Relaxed structures: amorphous Zn39Hf27Sn22Zr12 oxide

A learned potential made each cell by melting and quenching, and DFT then relaxed it at 0 K.

A cell of the glass, with its volume free (Hf10O61Sn8Zn15Zr5), relaxed in r2SCAN+rVV10:
99
Lattice="10.7009 0 0 0 10.7009 0 0 0 10.7009" pbc="T T T"
Sn 7.943 2.697 0.027
O 2.273 6.462 0.077
O 10.279 6.789 0.107
O 4.085 4.061 0.6
O 1.824 1.779 0.71
Zn 5.472 5.383 0.735
O 4.921 7.296 0.725
Sn 10.554 8.628 0.949
O 3.397 9.45 0.898
Zn 8.706 6.167 1.077
O 8.452 8.379 1.077
Zn 5.72 0.585 1.196
O 7.615 1.115 1.277
O 6.823 3.871 1.338
O 9.884 2.677 1.358
O 6.072 9.389 1.452
Hf 2.871 3.063 1.885
O 10.405 10.401 1.926
Zn 2.087 6.298 2.03
O 1.484 4.459 2.092
O 4.901 1.829 2.391
Hf 4.386 8.671 2.433
O 0.791 7.714 2.468
Zn 7.66 9.365 2.513
Hf 9.17 1.256 2.615
Zn 10.312 4.28 2.555
O 9.108 5.892 2.926
O 3.794 6.835 2.996
Zn 1.361 0.123 3.182
Sn 6.154 3.22 3.15
O 2.369 1.79 3.467
O 3.968 3.86 3.492
O 8.095 2.777 3.615
O 2.823 9.551 3.574
O 6.132 5.171 3.865
O 7.93 10.591 3.882
Zn 10.523 7.138 3.978
O 5.417 9.356 4.146
O 10.458 0.98 4.171
Zn 7.774 6.057 4.298
O 10.398 3.771 4.389
Sn 4.176 5.605 4.533
O 2.164 5.806 4.879
Hf 3.565 2.352 4.957
O 5.821 2.279 5.075
O 9.838 8.559 5.112
Hf 3.664 9.344 5.374
Sn 9.489 10.454 5.42
Zr 6.423 0.178 5.602
Hf 8.858 3.109 5.578
O 4.005 0.546 5.716
O 10.127 6.196 5.68
Hf 0.767 4.682 5.805
O 7.366 7.052 5.859
O 4.28 7.184 5.912
O 8.278 1.314 6.016
O 4.346 4.198 5.988
O 2.079 2.934 6.153
O 2.027 8.906 6.405
O 0.224 0.115 6.716
Zn 2.355 7.001 6.683
O 7.992 9.684 6.655
O 7.679 4.173 6.754
O 5.371 9.383 6.825
Hf 9.093 7.654 6.888
O 10.286 3.35 6.969
Zn 0.785 1.85 7.089
Zr 5.754 3.366 7.181
Sn 5.846 7.324 7.235
O 6.081 1.166 7.445
O 1.704 5.378 7.537
O 5.83 5.419 7.978
Zn 2.613 3.811 8.096
O 9.697 6.089 8.192
Zr 1.127 9.681 8.18
O 4.123 2.815 8.266
O 9.927 8.951 8.29
O 7.536 7.425 8.405
Zn 8.549 10.482 8.545
O 1.809 7.616 8.59
Sn 5.153 10.518 8.597
Zr 7.897 5.234 8.713
O 3.224 9.946 8.844
O 1.167 1.08 8.896
O 4.986 8.017 9.013
O 6.683 3.352 9.27
Hf 0.76 5.973 9.388
O 6.883 9.922 9.503
O 9.135 1.408 9.584
O 1.219 3.989 9.589
Zn 4.838 2.88 10.045
O 9.136 4.184 10.037
Hf 3.208 8.076 10.113
Zr 0.249 2.364 10.167
O 4.733 0.94 10.26
O 1.178 9.35 10.347
Sn 6.641 8.131 10.426
Zn 2.691 0.311 10.546
O 7.172 6.147 10.594

A cell of the glass, with its volume free (Hf11O63Sn9Zn15Zr4), relaxed in r2SCAN+rVV10:
102
Lattice="10.8278 0 0 0 10.8278 0 0 0 10.8278" pbc="T T T"
O 4.302 2.234 0.029
O 4.233 10.288 0.071
O 2.738 8.008 0.151
Hf 0.755 3.606 0.328
O 6.738 0.547 0.363
Sn 4.471 6.815 0.442
O 5.907 8.105 0.356
O 10.047 1.611 0.543
O 7.48 3.063 0.538
Sn 10.778 10.554 0.586
O 0.111 8.553 0.731
Sn 3.148 0.953 1.037
O 4.841 4.823 1.092
O 7.754 5.92 1.065
O 9.979 4.178 1.373
Hf 1.353 7.074 1.423
Hf 5.76 9.812 1.446
O 8.91 10.147 1.371
O 1.744 5.016 1.468
Zr 8.886 8.002 1.492
O 1.944 2.467 1.568
Hf 8.184 1.407 1.714
Sn 6.712 4.437 1.863
O 3.413 6.6 2.159
O 10.256 6.661 2.272
O 1.08 10.822 2.316
O 4.383 0.44 2.478
O 7.364 8.404 2.783
O 4.761 8.759 2.812
O 6.943 0.187 2.903
Zr 3.139 4.495 2.909
Zn 0.542 1.902 2.989
O 6.435 2.739 3.014
O 1.611 8.138 3.122
O 9.41 1.693 3.301
Sn 10.161 4.904 3.302
O 8.241 4.507 3.484
O 5.791 5.38 3.557
O 3.829 2.837 3.84
O 1.015 3.852 3.756
O 9.845 9.154 3.79
Hf 3.549 7.752 3.896
Hf 5.343 1.219 4.096
Zn 6.53 7.165 4.09
Hf 0.887 9.799 4.106
Hf 7.926 9.858 4.313
O 2.917 5.732 4.476
O 0.897 0.919 4.814
Sn 6.702 4.026 4.802
O 10.468 5.995 5.035
Zn 2.442 2.017 5.116
O 2.69 9.218 5.091
O 6.212 10.509 5.236
Zn 9.863 1.715 5.289
O 5.009 7.537 5.338
Zn 9.759 7.761 5.296
O 7.806 8.109 5.434
O 6.672 2.196 5.56
O 4.044 1.031 5.739
Zn 1.452 5.15 5.687
O 8.804 0.159 5.856
O 7.642 5.15 6.123
O 10.201 3.369 6.159
O 0.27 9.01 6.182
O 5.214 4.304 6.37
Zn 4.358 6.064 6.451
O 2.327 3.28 6.65
Zn 9.464 5.114 6.671
Zn 6.305 8.248 6.88
Hf 2.191 8.581 6.923
Zr 7.192 0.724 7.004
Zn 4.246 2.697 6.987
O 2.588 6.544 7.028
Zn 4.502 10.583 7.21
O 0.417 5.278 7.565
Zn 0.022 10.42 7.63
O 6.529 9.904 7.745
Hf 0.616 3.186 7.782
O 10.648 1.426 7.861
Hf 6.593 5.017 7.905
O 5.76 6.713 7.896
O 2.003 10.365 7.922
O 3.944 8.878 8.041
O 5.176 1.404 8.131
O 8.428 5.257 8.62
O 7.743 1.799 8.669
O 1.232 7.972 8.76
Sn 1.768 5.986 8.896
O 5.711 3.857 9.26
Zn 9.471 1.597 9.435
O 1.993 3.843 9.438
Zn 10.314 8.304 9.518
O 10.063 10.221 9.477
O 10.254 3.551 9.572
Sn 2.839 9.53 9.638
O 3.625 5.892 9.699
Sn 6.114 1.966 9.915
Zn 3.925 3.987 10.139
O 8.922 7.384 10.359
Zr 9.15 5.327 10.46
O 0.414 5.903 10.454
O 1.765 0.196 10.565

A cell of the glass, with its volume free (Hf10O61Sn8Zn15Zr5), relaxed in r2SCAN+rVV10:
99
Lattice="10.6618 0 0 0 10.6618 0 0 0 10.6618" pbc="T T T"
Hf 7.682 3.378 0.107
O 0.243 6.953 0.088
Hf 2.64 6.801 0.215
O 6.188 1.891 0.419
O 3.613 4.823 0.457
O 1.092 0.641 0.591
O 4.336 10.048 0.632
Zn 9.657 0.324 0.686
Zn 0.157 4.995 0.701
Zn 8.201 6.358 0.901
O 6.747 5.154 1.04
O 2.084 8.648 1.213
O 7.092 8.04 1.383
Hf 5.095 8.367 1.61
Sn 1.098 2.288 1.735
Zn 4.854 2.418 1.741
O 1.664 5.928 1.904
O 7.909 3.087 2.015
O 4.049 6.779 2.076
Sn 0.47 7.702 2.108
O 9.969 1.315 2.252
O 0.006 3.892 2.254
O 2.913 2.731 2.352
O 9.353 6.716 2.396
Zn 6.552 5.165 2.936
O 9.928 9.228 2.853
O 4.996 4.031 2.97
Hf 3.298 5.085 2.981
O 5.014 1.353 3.448
Zr 9.263 3.109 3.452
Hf 8.185 8.023 3.481
O 4.582 8.973 3.511
O 7.327 9.787 3.456
O 1.982 10.652 3.597
O 6.522 6.903 3.846
Sn 10.547 0.227 3.909
O 1.252 7.791 3.998
O 0.811 2.114 4.137
O 7.572 4.174 4.321
Zr 3.055 1.819 4.378
Hf 2.777 9.043 4.435
Zn 6.08 2.836 4.451
Hf 5.826 10.43 4.535
O 8.972 1.39 4.584
O 2.473 3.917 4.603
O 3.931 6.168 4.72
O 10.021 4.276 5.047
O 8.895 7.149 5.243
O 3.913 10.649 5.398
Sn 5.49 7.03 5.638
O 6.634 1.109 5.725
Zn 10.63 7.999 5.663
O 10.568 9.986 5.667
O 4.679 3.04 5.785
Sn 8.45 5.174 5.956
O 6.231 8.852 5.995
Zr 0.947 3.585 6.087
Zn 3.547 4.765 6.098
O 2.26 1.696 6.289
O 2.212 8.782 6.345
Sn 8.45 1.385 6.511
O 1.691 5.53 6.513
O 6.527 5.582 6.549
Zn 1.397 10.637 6.785
O 7.817 3.284 6.866
Zn 4.035 0.992 7.091
O 10.252 2.074 7.075
O 4.256 7.244 7.3
Zr 5.892 3.592 7.498
O 9.648 5.247 7.538
Hf 2.186 7.124 7.627
Zn 7.27 9.048 7.615
O 8.581 10.437 7.643
O 0.151 7.831 7.766
O 4.046 4.382 7.993
O 5.562 1.704 8.127
O 1.444 3.344 8.124
Zn 10.087 9.57 8.54
O 3.777 10.372 8.635
O 0.976 0.207 8.723
Zn 4.641 8.532 8.727
O 8.059 7.568 8.804
Sn 0.173 2.094 9.025
Hf 9.712 6.536 8.98
O 2.047 5.773 9.233
O 6.269 9.667 9.301
O 6.374 4.168 9.374
O 2.423 8.317 9.361
Zr 2.915 3.75 9.519
Sn 5.2 0.7 9.824
O 9.128 2.027 10.053
O 3.457 1.826 10.163
O 9.066 5.022 10.347
Hf 2.439 10.145 10.317
Zn 5.38 5.532 10.403
O 4.685 7.379 10.386
Zn 7.68 8.873 10.356
O 9.472 9.45 10.381
O 1.028 3.277 10.579

A cell of the glass, with its volume free (Hf10O61Sn9Zn15Zr4), relaxed in r2SCAN+rVV10:
99
Lattice="10.7148 0 0 0 10.7148 0 0 0 10.7148" pbc="T T T"
O 0.044 2.165 0.046
O 3.196 6.754 0.023
O 6.362 8.772 0.113
Zr 3.657 0.216 0.385
Hf 6.354 4.317 0.361
O 7.455 2.512 0.485
O 8.677 4.825 0.451
Zn 9.646 8.415 0.471
O 0.204 7.002 0.568
Sn 5.011 7.455 0.725
O 9.323 10.328 0.782
Sn 1.914 8.015 0.959
Zn 1.521 3.495 1.142
Sn 0.356 0.555 1.404
O 2.274 1.488 1.391
O 3.701 9.032 1.377
O 5.895 5.817 1.624
Zn 7.535 9.335 1.594
O 5.443 3.166 1.83
Sn 9.695 5.914 1.849
O 8.334 7.47 1.79
Zn 6.868 1.78 2.153
O 4.462 0.576 2.318
O 0.301 4.495 2.306
O 0.946 9.465 2.256
O 2.818 4.133 2.558
O 2.244 7.021 2.695
O 5.659 8.034 2.742
O 6.939 10.653 2.767
O 10.532 1.526 3.028
Zr 3.872 2.489 2.977
Sn 6.868 6.44 3.229
O 8.538 5.216 3.398
Hf 4.895 9.699 3.512
Zn 9.695 3.187 3.699
O 10.534 7.001 3.653
Hf 1.722 5.34 3.753
O 7.764 2.407 3.908
Hf 1.263 8.519 3.967
O 5.882 5.17 4.416
O 3.208 9.083 4.438
Zn 7.568 0.481 4.54
O 2.57 1.943 4.494
O 4.994 2.533 4.713
O 7.744 7.419 4.685
Zn 0.821 1.226 4.797
O 0.114 4.639 4.865
O 0.626 10.022 5.058
O 5.993 9.983 5.131
Sn 6.713 3.513 5.26
O 2.998 4.671 5.314
Hf 9.443 6.256 5.257
O 1.826 7.01 5.335
O 9.974 2.187 5.644
Zn 4.719 5.695 5.919
O 5.068 7.655 5.955
O 8.248 4.73 6.075
O 8.481 10.36 6.073
Hf 3.422 2.747 6.18
Hf 7.101 8.561 6.251
Hf 3.187 8.104 6.385
O 9.267 7.891 6.479
Zn 10.359 9.44 6.536
Zn 10.101 3.923 6.612
O 7.281 2.182 6.759
Zn 1.791 5.505 6.834
O 1.722 1.928 6.968
O 5.53 4.139 6.952
Hf 9.05 1.271 7.11
O 3.165 10.016 7.061
O 10.626 5.752 7.207
O 4.683 1.591 7.402
O 7.063 7.072 7.637
Zn 7.114 5.244 7.709
O 3.35 6.492 7.712
O 1.19 8.369 7.695
O 2.817 3.962 7.835
O 6.5 9.645 7.95
O 10.518 0.059 8.14
Zn 10.186 7.332 8.219
Sn 4.765 10.456 8.214
O 10.13 3.006 8.356
Zr 6.165 2.369 8.616
Sn 1.719 10.03 8.637
Zr 1.467 2.681 8.816
O 8.14 1.327 9.011
O 7.437 3.976 9.106
Zn 7.075 8.053 9.233
Hf 3.657 5.229 9.318
O 9.052 8.437 9.344
O 2.469 1.046 9.441
O 3.64 9.425 9.519
Zn 9.018 10.403 9.546
O 4.925 3.612 9.756
O 5.248 0.856 9.908
O 5.515 6.056 9.922
Sn 9.035 3.051 10.118
O 2.063 4.188 10.151
O 1.293 9.727 10.603

A cell of the glass, with its volume free (Hf11O63Sn8Zn15Zr5), relaxed in r2SCAN+rVV10:
102
Lattice="10.7305 0 0 0 10.7305 0 0 0 10.7305" pbc="T T T"
O 6.424 9.407 0.105
Zn 6.74 2.022 0.302
Sn 0.319 2.9 0.336
O 8.467 6.62 0.347
O 1.083 7.887 0.345
O 5.068 1.092 0.805
Sn 3.499 2.34 0.842
Zn 8.031 10.231 0.79
O 7.079 3.951 0.908
Hf 4.3 5.799 0.892
Hf 0.892 10.082 0.986
Zr 4.352 9.803 1.28
O 10.6 1.102 1.419
O 9.552 3.522 1.44
O 2.664 0.532 1.486
O 4.722 7.699 1.614
O 1.796 3.143 1.655
Hf 8.481 5.426 1.892
O 4.239 3.876 2.202
O 7.194 1.702 2.267
O 6.165 5.703 2.319
O 2.676 6.066 2.26
O 10.502 8.884 2.321
Sn 1.153 7.342 2.385
O 2.372 9.095 2.353
O 10.338 5.943 2.487
Zr 9.161 1.913 2.764
Hf 6.175 3.617 2.78
O 8.439 10.383 2.802
O 5.693 9.574 2.939
O 7.989 7.276 3.213
Sn 5.96 7.534 3.22
Zn 1.419 2.571 3.483
O 8.247 3.819 3.484
Zn 2.946 4.715 3.549
O 5.444 1.998 3.811
Zn 2.415 10.418 3.789
Hf 6.684 0.317 3.906
Hf 9.273 8.777 3.901
O 10.514 2.008 4.259
O 2.672 1.455 4.443
O 0.411 7.476 4.447
O 1.179 4.399 4.512
Zn 10.357 5.596 4.481
O 6.16 4.463 4.688
O 8.158 1.501 4.816
O 10.471 10.08 4.913
O 5.025 7.368 4.989
O 7.51 9.424 5.071
O 2.498 9.119 5.244
O 5.074 0.052 5.348
O 3.614 4.065 5.279
Sn 4.374 2.025 5.456
Zr 7.745 3.561 5.503
O 8.834 5.298 5.719
Zn 5.023 5.558 5.801
Sn 10.077 1.006 6.004
Hf 0.818 8.638 6.24
O 9.446 8.009 6.282
Zr 4.233 9.186 6.271
Hf 1.797 3.859 6.381
O 6.118 2.484 6.568
O 0.828 2.178 6.849
O 8.875 2.511 7.041
Sn 7.783 9.113 7.02
O 3.33 2.309 7.159
O 0.313 5.053 7.228
O 0.641 10.391 7.221
O 8.881 0.032 7.451
Sn 9.15 6.269 7.498
O 5.271 5.045 7.638
O 1.984 7.7 7.647
O 5.109 8.153 7.725
O 3.4 10.366 7.675
O 6.403 10.451 7.773
O 2.702 4.714 7.968
Zr 7.303 1.528 8.063
Hf 1.973 0.919 8.241
Zn 10.057 3.552 8.341
O 7.73 7.6 8.292
O 8.441 4.701 8.521
Hf 4.332 3.504 8.561
Zn 4.651 6.587 8.662
O 10.443 7.08 8.771
Hf 1.447 5.972 8.96
Zn 5.284 9.653 9.108
O 6.14 2.796 9.217
Zn 9.843 0.2 9.265
O 0.048 1.96 9.312
Zn 2.27 8.651 9.364
O 2.899 2.076 9.644
Zn 7.024 4.697 9.788
O 1.344 10.386 9.773
O 8.043 1.073 9.932
O 0.532 4.564 10.011
O 3.135 6.502 9.997
O 5.812 6.167 10.216
O 3.818 9.287 10.234
Zn 7.008 7.668 10.276
O 4.114 4.052 10.484
Zn 9.919 7.74 10.506
O 9.676 9.658 10.676

A cell of the glass, with its volume free (Hf10O63Sn9Zn15Zr5), relaxed in r2SCAN+rVV10:
102
Lattice="10.8438 0 0 0 10.8438 0 0 0 10.8438" pbc="T T T"
Zn 10.275 3.605 0.08
O 8.648 2.305 0.417
O 0.68 10.505 0.419
Zn 5.025 0.809 0.789
O 3.05 0.595 0.879
Sn 9.842 0.799 1.045
Zr 7.08 3.852 0.963
Zr 2.34 9.218 1.047
O 0.578 2.215 1.173
O 5.221 2.74 1.163
Sn 3.759 4.273 1.161
Hf 5.28 7.046 1.256
O 9.298 7.385 1.543
O 8.836 4.688 1.608
Zn 8.094 8.781 1.742
O 8.219 10.604 1.687
O 4.112 8.567 1.849
O 5.551 5.056 1.963
O 1.335 7.91 2.162
O 3.28 5.72 2.603
O 6.629 7.789 2.624
O 5.43 0.45 2.655
Hf 1.734 1.415 2.656
O 3.137 2.926 2.684
O 10.603 0.393 2.837
O 7.06 2.729 2.993
O 0.376 4.822 3.019
Sn 9.556 6.018 2.964
O 2.345 10.359 3.008
Zn 7.313 0.699 3.071
Zn 4.273 9.9 3.4
Zr 5.018 2.428 3.478
Sn 1.636 6.424 3.544
Zn 0.966 9.06 3.738
O 7.933 5.813 4.175
O 10.684 7.094 4.26
Zn 7.745 3.887 4.415
O 1.064 1.947 4.47
Hf 6.604 7.309 4.571
O 2.617 7.976 4.609
Sn 10.058 0.811 4.704
Zn 0.48 3.794 4.735
Zn 3.899 5.228 4.667
O 8.004 0.261 4.838
O 5.275 3.937 4.82
O 9.303 2.676 4.859
O 5.402 9.143 4.86
O 4.491 1.214 4.962
O 10.761 9.779 5.083
O 2.026 5.267 5.229
O 4.952 6.694 5.491
O 7.782 8.349 5.798
Hf 3.783 8.407 6.144
O 2.65 10.403 6.118
Zr 6.775 10.121 6.261
Zn 8.16 2.146 6.461
O 7.598 4.044 6.457
O 10.521 0.825 6.689
Zn 5.659 3.97 6.739
O 10.783 4.134 6.707
Zn 0.884 6.069 6.733
Sn 0.869 9.913 6.843
Sn 3.79 1.09 6.863
O 9.844 6.461 7.162
O 4.861 10.119 7.17
O 1.935 8.134 7.287
O 2.383 2.503 7.416
O 7.553 0.668 7.524
O 5.319 2.212 7.452
Zr 0.329 2.427 7.643
Sn 8.986 4.747 7.811
Hf 8.552 7.888 7.761
O 10.123 9.152 7.767
O 7.408 6.174 8.095
O 4.404 7.621 8.108
O 6.867 9.035 8.083
O 9.084 2.69 8.252
O 4.779 4.737 8.307
O 1.84 5.684 8.449
Zn 2.894 4.135 8.504
O 1.122 10.746 8.728
O 3.767 0.752 9.038
Hf 5.717 6.287 9.136
Sn 2.582 7.365 9.156
Hf 5.179 9.655 9.197
Zn 4.921 2.601 9.33
Hf 7.805 1.431 9.418
O 0.635 2.587 9.576
O 9.559 4.958 9.732
Hf 10.539 9.372 9.737
O 8.987 8.076 9.752
O 6.724 3.094 9.874
O 9.289 0.145 10.009
O 3.38 9.078 10.049
Hf 2.051 1.198 10.076
O 6.199 0.272 10.159
O 3.179 3.211 10.316
O 1.111 8.043 10.333
O 5.81 8.057 10.407
O 3.951 6.076 10.668
O 6.793 5.759 10.807
Zn 8.79 6.384 10.773
